Relaxed structures from a DFT study of Si on Rh's site at the 1/2⟨110⟩ edge dislocation in Rh (Fm-3m)

They can include metastable forms and reference structures, such as a clean host or a free molecule. Learned potentials proposed many of the starting structures, and made any amorphous part.

The defect in the dipole's cell (Rh743Si), relaxed in PBEsol with the first 504 atoms held:
744
Lattice="41.6992 0 0 0.0692 26.1953 2.3156 0 0 9.2623" pbc="T T T"
Rh 36.153 1.019 0.745
Rh 14 1.176 0.719
Rh 38.925 1.153 0.724
Rh 0.006 1.285 0.7
Rh 11.214 1.309 0.691
Rh 2.791 1.379 0.671
Rh 5.601 1.407 0.656
Rh 8.422 1.389 0.664
Rh 22.491 7.32 0.716
Rh 25.157 7.276 0.715
Rh 27.825 7.275 0.715
Rh 30.493 7.317 0.715
Rh 19.832 7.403 0.717
Rh 33.156 7.396 0.716
Rh 17.188 7.516 0.725
Rh 35.806 7.503 0.72
Rh 38.43 7.634 0.739
Rh 27.861 0.737 0.801
Rh 30.628 0.792 0.788
Rh 33.389 0.894 0.767
Rh 14.578 7.658 0.751
Rh 12.017 7.824 0.811
Rh 41.007 7.792 0.788
Rh 1.848 7.905 0.868
Rh 4.384 7.889 0.949
Rh 9.481 7.899 0.9
Rh 6.939 7.875 0.963
Rh 7.033 3.547 1.344
Rh 12.718 3.399 1.441
Rh 1.308 3.503 1.411
Rh 9.903 3.521 1.391
Rh 4.162 3.551 1.354
Rh 23.738 2.932 1.529
Rh 26.478 2.904 1.532
Rh 29.216 2.93 1.529
Rh 20.998 3.008 1.517
Rh 31.953 3.004 1.519
Rh 18.252 3.119 1.499
Rh 34.696 3.109 1.502
Rh 37.447 3.234 1.481
Rh 15.493 3.253 1.474
Rh 40.213 3.371 1.452
Rh 29.138 9.481 1.477
Rh 31.776 9.541 1.483
Rh 34.407 9.638 1.492
Rh 37.022 9.764 1.509
Rh 13.395 9.936 1.548
Rh 39.62 9.91 1.537
Rh 34.248 16.243 1.51
Rh 36.844 16.389 1.54
Rh 0.509 10.043 1.577
Rh 3.093 10.103 1.615
Rh 5.663 10.103 1.632
Rh 8.229 10.099 1.623
Rh 10.809 10.058 1.59
Rh 39.457 16.518 1.558
Rh 0.388 16.619 1.567
Rh 3.026 16.684 1.574
Rh 5.665 16.708 1.577
Rh 8.304 16.691 1.575
Rh 5.607 5.671 1.94
Rh 2.731 5.662 2.002
Rh 8.459 5.662 1.965
Rh 11.401 5.601 2.108
Rh 16.992 5.339 2.244
Rh 35.967 5.327 2.25
Rh 14.24 5.472 2.208
Rh 38.702 5.452 2.223
Rh 41.498 5.583 2.156
Rh 30.432 11.698 2.241
Rh 7.062 25.436 2.25
Rh 22.426 5.138 2.272
Rh 25.132 5.09 2.277
Rh 27.836 5.09 2.277
Rh 30.541 5.136 2.273
Rh 19.714 5.225 2.262
Rh 33.25 5.219 2.264
Rh 33.052 11.78 2.257
Rh 35.662 11.901 2.276
Rh 38.263 12.043 2.299
Rh 12.157 12.201 2.336
Rh 40.862 12.181 2.328
Rh 32.866 18.359 2.256
Rh 35.438 18.519 2.309
Rh 38.056 18.652 2.33
Rh 1.667 18.846 2.336
Rh 40.704 18.763 2.335
Rh 4.334 18.893 2.336
Rh 7.002 18.897 2.336
Rh 9.669 18.858 2.336
Rh 34.92 25 2.33
Rh 37.693 25.135 2.309
Rh 12.598 25.284 2.283
Rh 40.458 25.262 2.287
Rh 1.52 25.368 2.266
Rh 4.286 25.429 2.251
Rh 9.834 25.385 2.261
Rh 1.765 12.274 2.36
Rh 4.365 12.309 2.383
Rh 6.959 12.308 2.386
Rh 9.555 12.281 2.368
Rh 32.139 24.871 2.355
Rh 15.391 1.105 3.046
Rh 37.538 1.086 3.05
Rh 12.607 1.247 3.021
Rh 40.314 1.221 3.028
Rh 1.398 1.339 3
Rh 4.191 1.401 2.976
Rh 7.014 1.404 2.972
Rh 9.82 1.358 2.991
Rh 23.824 7.293 3.031
Rh 26.491 7.27 3.03
Rh 29.16 7.291 3.031
Rh 21.16 7.357 3.032
Rh 31.826 7.352 3.031
Rh 34.484 7.447 3.033
Rh 18.507 7.456 3.035
Rh 15.878 7.583 3.05
Rh 37.122 7.566 3.042
Rh 31.704 13.924 3.019
Rh 34.305 14.039 3.05
Rh 29.246 0.758 3.112
Rh 32.009 0.839 3.093
Rh 34.77 0.955 3.071
Rh 13.291 7.742 3.093
Rh 39.725 7.71 3.074
Rh 0.58 7.864 3.14
Rh 36.904 14.182 3.078
Rh 39.507 14.319 3.099
Rh 0.423 14.427 3.116
Rh 10.9 14.44 3.12
Rh 3.044 14.491 3.131
Rh 5.663 14.512 3.139
Rh 8.281 14.496 3.134
Rh 36.52 20.767 3.131
Rh 39.245 20.887 3.111
Rh 0.26 20.987 3.099
Rh 2.967 21.057 3.092
Rh 5.671 21.086 3.089
Rh 8.376 21.067 3.091
Rh 3.115 7.908 3.229
Rh 10.748 7.88 3.169
Rh 33.753 20.635 3.176
Rh 5.66 7.875 3.282
Rh 8.213 7.888 3.255
Rh 2.727 3.541 3.696
Rh 5.598 3.55 3.658
Rh 8.47 3.543 3.677
Rh 11.318 3.47 3.736
Rh 25.108 2.911 3.847
Rh 27.847 2.91 3.847
Rh 22.369 2.965 3.84
Rh 30.584 2.962 3.841
Rh 19.627 3.06 3.824
Rh 33.324 3.054 3.827
Rh 16.875 3.184 3.803
Rh 36.07 3.17 3.808
Rh 14.108 3.325 3.774
Rh 38.828 3.302 3.783
Rh 41.604 3.441 3.75
Rh 27.818 9.467 3.79
Rh 30.457 9.506 3.795
Rh 33.093 9.586 3.803
Rh 35.717 9.698 3.815
Rh 38.323 9.835 3.837
Rh 14.689 9.859 3.846
Rh 32.954 16.171 3.806
Rh 35.545 16.317 3.842
Rh 1.567 23.199 3.843
Rh 9.782 23.215 3.841
Rh 4.304 23.256 3.836
Rh 7.043 23.263 3.835
Rh 12.102 10.006 3.884
Rh 40.914 9.983 3.872
Rh 1.802 10.084 3.913
Rh 4.38 10.106 3.942
Rh 6.945 10.101 3.946
Rh 9.517 10.087 3.924
Rh 38.149 16.457 3.866
Rh 40.77 16.573 3.879
Rh 1.706 16.656 3.886
Rh 4.346 16.701 3.892
Rh 6.985 16.704 3.892
Rh 9.623 16.667 3.887
Rh 32.239 22.713 3.938
Rh 35.018 22.852 3.903
Rh 37.778 22.985 3.877
Rh 40.526 23.104 3.858
Rh 9.921 5.642 4.338
Rh 4.181 5.672 4.271
Rh 7.027 5.668 4.258
Rh 1.252 5.631 4.398
Rh 15.623 5.404 4.545
Rh 12.839 5.542 4.488
Rh 40.089 5.519 4.515
Rh 23.779 5.109 4.591
Rh 26.484 5.084 4.593
Rh 29.188 5.107 4.591
Rh 21.071 5.178 4.583
Rh 31.895 5.173 4.585
Rh 18.355 5.279 4.57
Rh 34.607 5.27 4.573
Rh 37.33 5.388 4.554
Rh 31.743 11.733 4.564
Rh 34.359 11.836 4.581
Rh 36.964 11.971 4.602
Rh 39.562 12.115 4.629
Rh 34.145 18.441 4.602
Rh 36.742 18.589 4.638
Rh 39.378 18.711 4.65
Rh 36.308 25.068 4.635
Rh 39.076 25.2 4.614
Rh 0.14 25.319 4.592
Rh 11.216 25.34 4.587
Rh 2.901 25.405 4.573
Rh 5.673 25.44 4.565
Rh 8.449 25.417 4.569
Rh 0.464 12.235 4.659
Rh 10.856 12.248 4.668
Rh 3.066 12.298 4.689
Rh 5.662 12.311 4.703
Rh 8.256 12.3 4.695
Rh 0.334 18.808 4.651
Rh 3 18.874 4.652
Rh 5.669 18.9 4.652
Rh 8.336 18.883 4.652
Rh 30.748 24.82 4.686
Rh 33.53 24.933 4.658
Rh 0.006 1.285 5.331
Rh 11.214 1.309 5.322
Rh 2.791 1.379 5.302
Rh 5.601 1.407 5.287
Rh 8.422 1.389 5.295
Rh 22.491 7.32 5.347
Rh 25.157 7.276 5.346
Rh 27.825 7.275 5.346
Rh 30.493 7.317 5.347
Rh 19.832 7.403 5.348
Rh 33.156 7.396 5.347
Rh 27.861 0.737 5.432
Rh 30.628 0.792 5.419
Rh 33.389 0.894 5.398
Rh 36.153 1.019 5.376
Rh 14 1.176 5.35
Rh 38.925 1.153 5.355
Rh 17.188 7.516 5.356
Rh 35.806 7.503 5.351
Rh 38.43 7.634 5.37
Rh 14.578 7.658 5.382
Rh 12.017 7.824 5.443
Rh 41.007 7.792 5.419
Rh 33.005 13.975 5.351
Rh 35.604 14.11 5.38
Rh 38.204 14.253 5.405
Rh 40.813 14.378 5.423
Rh 1.733 14.465 5.44
Rh 9.59 14.474 5.443
Rh 37.885 20.829 5.435
Rh 40.603 20.94 5.42
Rh 1.614 21.026 5.41
Rh 9.729 21.04 5.409
Rh 4.32 21.077 5.406
Rh 7.023 21.083 5.405
Rh 1.848 7.905 5.5
Rh 9.481 7.899 5.531
Rh 4.354 14.506 5.452
Rh 6.972 14.509 5.454
Rh 32.336 20.574 5.542
Rh 35.145 20.702 5.464
Rh 4.384 7.889 5.58
Rh 6.939 7.875 5.594
Rh 1.308 3.503 6.042
Rh 7.033 3.547 5.975
Rh 9.903 3.521 6.022
Rh 4.162 3.551 5.985
Rh 20.998 3.008 6.148
Rh 18.252 3.119 6.13
Rh 34.696 3.109 6.133
Rh 37.447 3.234 6.112
Rh 15.493 3.252 6.105
Rh 12.718 3.399 6.072
Rh 40.213 3.371 6.083
Rh 29.138 9.481 6.108
Rh 31.776 9.541 6.114
Rh 34.407 9.638 6.123
Rh 37.022 9.764 6.14
Rh 34.248 16.243 6.141
Rh 5.673 23.266 6.15
Rh 23.738 2.932 6.16
Rh 26.478 2.904 6.163
Rh 29.216 2.93 6.161
Rh 31.953 3.004 6.15
Rh 13.395 9.936 6.179
Rh 39.62 9.91 6.169
Rh 0.509 10.043 6.208
Rh 3.093 10.103 6.246
Rh 10.809 10.058 6.221
Rh 36.844 16.389 6.171
Rh 39.457 16.518 6.189
Rh 0.388 16.619 6.198
Rh 3.026 16.684 6.205
Rh 5.665 16.708 6.208
Rh 8.304 16.691 6.206
Rh 33.633 22.782 6.235
Rh 36.4 22.92 6.205
Rh 39.153 23.047 6.183
Rh 0.198 23.155 6.166
Rh 2.935 23.233 6.154
Rh 8.413 23.245 6.153
Rh 11.152 23.174 6.163
Rh 5.663 10.103 6.263
Rh 8.229 10.099 6.254
Rh 2.731 5.662 6.633
Rh 5.607 5.671 6.571
Rh 8.459 5.662 6.597
Rh 11.401 5.601 6.739
Rh 14.24 5.472 6.839
Rh 41.498 5.583 6.787
Rh 22.426 5.138 6.903
Rh 25.132 5.09 6.908
Rh 27.836 5.09 6.908
Rh 30.541 5.136 6.904
Rh 19.714 5.225 6.893
Rh 33.25 5.219 6.895
Rh 16.992 5.339 6.875
Rh 35.967 5.327 6.881
Rh 38.702 5.452 6.854
Rh 30.432 11.698 6.872
Rh 33.052 11.78 6.888
Rh 35.662 11.901 6.907
Rh 38.263 12.043 6.93
Rh 32.866 18.359 6.887
Rh 35.438 18.519 6.94
Rh 37.693 25.135 6.94
Rh 12.598 25.284 6.914
Rh 40.458 25.262 6.919
Rh 1.52 25.368 6.897
Rh 4.286 25.429 6.883
Rh 7.062 25.436 6.881
Rh 9.834 25.385 6.892
Rh 12.157 12.201 6.967
Rh 40.862 12.181 6.959
Rh 1.765 12.274 6.991
Rh 4.365 12.309 7.014
Rh 6.959 12.308 7.017
Rh 9.555 12.281 6.999
Rh 38.056 18.652 6.961
Rh 1.667 18.846 6.967
Rh 40.704 18.763 6.967
Rh 4.334 18.893 6.967
Rh 7.002 18.897 6.967
Rh 9.669 18.858 6.967
Rh 32.139 24.871 6.986
Rh 34.92 25 6.961
Rh 1.398 1.339 7.631
Rh 4.191 1.401 7.607
Rh 7.014 1.404 7.603
Rh 9.82 1.358 7.622
Rh 31.704 13.924 7.65
Rh 29.246 0.758 7.742
Rh 32.009 0.839 7.724
Rh 34.77 0.955 7.702
Rh 15.391 1.105 7.677
Rh 37.538 1.086 7.681
Rh 12.607 1.247 7.652
Rh 40.314 1.221 7.659
Rh 23.824 7.293 7.662
Rh 26.491 7.27 7.661
Rh 29.16 7.291 7.662
Rh 21.16 7.357 7.663
Rh 31.826 7.352 7.662
Rh 34.484 7.447 7.663
Rh 18.507 7.456 7.666
Rh 15.878 7.583 7.681
Rh 37.122 7.566 7.673
Rh 13.291 7.742 7.723
Rh 39.725 7.71 7.705
Rh 34.305 14.039 7.682
Rh 36.904 14.182 7.709
Rh 39.507 14.319 7.73
Rh 0.423 14.427 7.747
Rh 39.245 20.887 7.742
Rh 0.26 20.987 7.73
Rh 2.967 21.057 7.723
Rh 5.671 21.086 7.721
Rh 8.376 21.067 7.722
Rh 0.58 7.864 7.771
Rh 10.748 7.88 7.8
Rh 10.9 14.44 7.751
Rh 3.044 14.491 7.762
Rh 5.663 14.512 7.77
Rh 8.281 14.496 7.765
Rh 33.753 20.635 7.808
Rh 36.52 20.767 7.763
Rh 3.115 7.909 7.86
Rh 5.66 7.875 7.913
Rh 8.213 7.888 7.885
Rh 2.727 3.541 8.327
Rh 5.598 3.55 8.288
Rh 8.47 3.543 8.308
Rh 16.874 3.183 8.434
Rh 36.07 3.17 8.439
Rh 14.108 3.325 8.405
Rh 38.828 3.302 8.414
Rh 41.604 3.441 8.381
Rh 11.318 3.469 8.366
Rh 27.818 9.467 8.421
Rh 30.457 9.506 8.426
Rh 33.093 9.586 8.434
Rh 35.717 9.698 8.446
Rh 32.954 16.171 8.437
Rh 25.108 2.911 8.478
Rh 27.847 2.91 8.478
Rh 22.369 2.965 8.471
Rh 30.584 2.962 8.472
Rh 19.627 3.06 8.455
Rh 33.324 3.054 8.457
Rh 38.323 9.835 8.468
Rh 14.689 9.859 8.477
Rh 12.102 10.006 8.515
Rh 40.914 9.983 8.503
Rh 1.802 10.084 8.544
Rh 35.545 16.317 8.473
Rh 38.149 16.457 8.497
Rh 40.77 16.573 8.51
Rh 1.706 16.656 8.517
Rh 4.346 16.701 8.523
Rh 6.985 16.704 8.523
Rh 9.623 16.667 8.518
Rh 35.018 22.852 8.534
Rh 37.778 22.985 8.508
Rh 40.526 23.104 8.489
Rh 1.567 23.199 8.474
Rh 9.782 23.215 8.472
Rh 4.304 23.256 8.467
Rh 7.043 23.263 8.466
Rh 4.38 10.106 8.573
Rh 6.945 10.101 8.577
Rh 9.517 10.087 8.555
Rh 32.239 22.713 8.569
Rh 4.181 5.672 8.902
Rh 7.027 5.668 8.889
Rh 1.251 5.631 9.029
Rh 9.921 5.642 8.969
Rh 12.839 5.542 9.119
Rh 40.089 5.519 9.145
Rh 23.779 5.109 9.221
Rh 26.484 5.084 9.224
Rh 29.188 5.107 9.222
Rh 21.071 5.178 9.214
Rh 31.895 5.173 9.216
Rh 18.355 5.279 9.201
Rh 34.607 5.27 9.204
Rh 15.623 5.404 9.176
Rh 37.33 5.388 9.185
Rh 31.743 11.733 9.195
Rh 34.359 11.836 9.212
Rh 36.964 11.971 9.233
Rh 34.145 18.441 9.233
Rh 39.076 25.2 9.245
Rh 0.14 25.319 9.223
Rh 11.216 25.34 9.218
Rh 2.901 25.405 9.204
Rh 5.673 25.44 9.196
Rh 8.449 25.417 9.2
Rh 39.562 12.115 9.259
Rh 0.464 12.235 9.29
Rh 10.856 12.248 9.299
Rh 3.066 12.298 9.32
Rh 5.662 12.311 9.334
Rh 8.256 12.3 9.326
Rh 36.742 18.589 9.269
Rh 39.378 18.711 9.28
Rh 0.334 18.808 9.282
Rh 3 18.874 9.282
Rh 5.669 18.9 9.283
Rh 8.336 18.883 9.282
Rh 30.748 24.82 9.317
Rh 33.53 24.933 9.288
Rh 36.308 25.068 9.266
Rh 33.005 13.975 9.982
Rh 35.604 14.11 10.011
Rh 38.204 14.253 10.035
Rh 1.614 21.026 10.041
Rh 9.729 21.04 10.04
Rh 4.32 21.078 10.036
Rh 7.023 21.083 10.036
Rh 40.813 14.378 10.054
Rh 1.733 14.465 10.071
Rh 4.354 14.506 10.083
Rh 6.972 14.509 10.085
Rh 9.59 14.474 10.074
Rh 35.145 20.702 10.095
Rh 37.885 20.829 10.066
Rh 40.603 20.94 10.051
Rh 32.336 20.574 10.173
Rh 36.4 22.92 10.836
Rh 39.153 23.047 10.813
Rh 0.198 23.155 10.796
Rh 2.935 23.233 10.785
Rh 8.413 23.245 10.784
Rh 11.152 23.174 10.794
Rh 5.673 23.266 10.781
Rh 33.633 22.782 10.866
Rh 16.786 1.028 0.741
Rh 25.084 0.738 0.801
Rh 22.314 0.791 0.791
Rh 19.552 0.897 0.766
Rh 23.921 16.091 1.423
Rh 29.07 16.068 1.428
Rh 21.224 9.547 1.482
Rh 23.86 9.485 1.475
Rh 26.498 9.465 1.473
Rh 18.596 9.646 1.495
Rh 15.986 9.781 1.516
Rh 21.346 16.131 1.459
Rh 31.657 16.117 1.467
Rh 18.765 16.237 1.513
Rh 16.178 16.407 1.54
Rh 13.568 16.536 1.56
Rh 10.94 16.634 1.568
Rh 22.625 18.322 2.063
Rh 25.199 18.311 2.062
Rh 27.776 18.287 2.085
Rh 22.575 11.704 2.236
Rh 25.193 11.668 2.225
Rh 27.811 11.665 2.227
Rh 30.321 18.261 2.167
Rh 19.957 11.783 2.257
Rh 17.349 11.912 2.278
Rh 14.753 12.064 2.305
Rh 20.11 18.313 2.309
Rh 17.583 18.53 2.317
Rh 14.974 18.669 2.338
Rh 12.329 18.78 2.338
Rh 18.16 24.998 2.327
Rh 15.371 25.152 2.306
Rh 23.729 24.786 2.386
Rh 26.549 24.77 2.397
Rh 29.356 24.787 2.383
Rh 20.94 24.866 2.358
Rh 21.308 13.924 3.019
Rh 23.907 13.883 2.983
Rh 26.502 13.865 2.974
Rh 29.099 13.871 2.988
Rh 26.474 0.733 3.118
Rh 20.934 0.838 3.095
Rh 23.699 0.759 3.112
Rh 18.169 0.962 3.071
Rh 18.71 14.041 3.051
Rh 16.115 14.199 3.08
Rh 13.513 14.338 3.103
Rh 16.531 20.781 3.139
Rh 13.8 20.906 3.114
Rh 11.085 21.004 3.098
Rh 19.317 20.634 3.186
Rh 30.875 20.53 3.301
Rh 22.239 20.536 3.353
Rh 25.136 20.513 3.411
Rh 27.965 20.5 3.409
Rh 25.217 16.079 3.725
Rh 27.786 16.068 3.73
Rh 22.541 9.511 3.794
Rh 25.179 9.47 3.788
Rh 19.909 9.592 3.804
Rh 17.289 9.71 3.819
Rh 22.646 16.099 3.75
Rh 30.365 16.08 3.761
Rh 20.061 16.161 3.816
Rh 17.476 16.328 3.847
Rh 14.877 16.474 3.871
Rh 12.256 16.589 3.881
Rh 20.833 22.707 3.941
Rh 18.045 22.857 3.906
Rh 15.278 23.003 3.878
Rh 12.525 23.125 3.857
Rh 23.683 22.634 4.001
Rh 26.552 22.628 4.026
Rh 29.413 22.627 3.992
Rh 23.95 18.299 4.389
Rh 26.506 18.303 4.373
Rh 29.057 18.264 4.436
Rh 23.886 11.681 4.545
Rh 26.503 11.66 4.54
Rh 29.121 11.676 4.549
Rh 21.412 18.293 4.513
Rh 31.594 18.293 4.529
Rh 21.266 11.742 4.56
Rh 18.651 11.842 4.582
Rh 16.051 11.989 4.607
Rh 13.456 12.139 4.636
Rh 18.876 18.446 4.617
Rh 16.76 25.081 4.634
Rh 13.984 25.221 4.61
Rh 16.288 18.603 4.651
Rh 13.655 18.729 4.652
Rh 11.001 18.823 4.652
Rh 22.329 24.814 4.692
Rh 25.133 24.772 4.71
Rh 27.956 24.771 4.708
Rh 19.545 24.934 4.658
Rh 22.611 13.896 5.314
Rh 25.209 13.867 5.29
Rh 27.801 13.863 5.295
Rh 30.401 13.89 5.318
Rh 25.084 0.739 5.432
Rh 22.315 0.792 5.421
Rh 19.553 0.897 5.398
Rh 16.782 1.032 5.374
Rh 20.007 13.976 5.355
Rh 17.413 14.126 5.382
Rh 14.816 14.274 5.408
Rh 12.208 14.395 5.427
Rh 15.162 20.848 5.44
Rh 12.441 20.959 5.422
Rh 17.909 20.713 5.477
Rh 20.731 20.576 5.552
Rh 23.7 20.512 5.706
Rh 26.54 20.503 5.734
Rh 29.402 20.504 5.689
Rh 26.504 16.074 6.042
Rh 21.224 9.548 6.113
Rh 23.86 9.486 6.106
Rh 26.497 9.467 6.105
Rh 18.596 9.647 6.127
Rh 15.988 9.785 6.147
Rh 21.359 16.114 6.089
Rh 23.943 16.065 6.052
Rh 29.074 16.067 6.059
Rh 31.659 16.116 6.099
Rh 18.778 16.255 6.152
Rh 16.187 16.408 6.18
Rh 13.572 16.536 6.192
Rh 10.942 16.634 6.2
Rh 19.439 22.783 6.243
Rh 16.66 22.934 6.207
Rh 13.899 23.067 6.182
Rh 22.245 22.645 6.287
Rh 25.114 22.63 6.337
Rh 27.98 22.622 6.331
Rh 30.834 22.656 6.277
Rh 22.713 18.246 6.711
Rh 25.228 18.302 6.691
Rh 27.786 18.288 6.713
Rh 30.326 18.262 6.799
Rh 22.574 11.704 6.868
Rh 25.191 11.673 6.858
Rh 27.81 11.667 6.86
Rh 19.959 11.781 6.888
Rh 17.352 11.919 6.911
Rh 14.754 12.066 6.937
Rh 20.215 18.372 6.931
Rh 15.371 25.153 6.938
Rh 17.621 18.532 6.954
Rh 14.986 18.669 6.965
Rh 12.335 18.78 6.968
Rh 23.724 24.785 7.017
Rh 26.545 24.768 7.027
Rh 29.356 24.786 7.014
Rh 20.937 24.864 6.992
Rh 18.152 25.007 6.963
Rh 21.309 13.935 7.649
Rh 23.91 13.876 7.617
Rh 26.501 13.871 7.608
Rh 29.099 13.872 7.62
Rh 26.473 0.731 7.748
Rh 20.934 0.839 7.725
Rh 23.697 0.759 7.743
Rh 18.171 0.96 7.7
Rh 18.707 14.037 7.68
Rh 16.115 14.201 7.712
Rh 13.514 14.339 7.733
Rh 13.802 20.906 7.745
Rh 11.085 21.004 7.73
Rh 19.294 20.643 7.814
Rh 16.534 20.779 7.77
Rh 30.876 20.531 7.932
Rh 22.236 20.465 7.972
Rh 25.126 20.511 8.04
Rh 27.959 20.5 8.041
Rh 22.541 9.512 8.425
Rh 25.178 9.471 8.42
Rh 19.909 9.592 8.436
Rh 22.63 16.117 8.388
Rh 25.207 16.094 8.36
Rh 27.782 16.07 8.362
Rh 30.363 16.082 8.393
Rh 20.069 16.167 8.443
Rh 17.289 9.711 8.45
Rh 17.487 16.337 8.478
Rh 14.88 16.474 8.5
Rh 12.258 16.59 8.512
Rh 18.049 22.859 8.543
Rh 15.279 23.002 8.509
Rh 12.525 23.124 8.488
Rh 23.67 22.63 8.634
Rh 29.413 22.626 8.622
Rh 20.85 22.684 8.58
Rh 26.547 22.627 8.653
Rh 23.865 18.334 9.028
Rh 26.488 18.306 9.009
Si 21.413 18.299 9.125
Rh 29.043 18.266 9.066
Rh 21.265 11.744 9.193
Rh 23.883 11.683 9.178
Rh 26.501 11.664 9.173
Rh 29.12 11.677 9.18
Rh 18.651 11.842 9.215
Rh 16.049 11.986 9.238
Rh 31.587 18.294 9.16
Rh 13.984 25.221 9.241
Rh 13.455 12.138 9.267
Rh 18.974 18.459 9.256
Rh 16.306 18.604 9.278
Rh 13.67 18.728 9.284
Rh 11.008 18.824 9.283
Rh 22.329 24.815 9.322
Rh 25.132 24.772 9.34
Rh 27.955 24.77 9.338
Rh 19.55 24.928 9.289
Rh 16.759 25.081 9.266
Rh 22.607 13.902 9.944
Rh 25.202 13.878 9.922
Rh 27.798 13.867 9.926
Rh 30.4 13.891 9.949
Rh 20.008 13.979 9.98
Rh 17.412 14.121 10.01
Rh 14.816 14.272 10.039
Rh 12.207 14.395 10.058
Rh 17.91 20.707 10.107
Rh 15.168 20.846 10.07
Rh 12.444 20.958 10.051
Rh 20.774 20.478 10.19
Rh 29.406 20.505 10.318
Rh 23.726 20.542 10.35
Rh 26.543 20.503 10.367
Rh 26.494 16.082 10.67
Rh 16.66 22.932 10.839
Rh 13.9 23.066 10.814
Rh 22.24 22.645 10.915
Rh 30.834 22.657 10.909
Rh 19.444 22.767 10.867
Rh 25.13 22.639 10.969
Rh 27.981 22.623 10.96
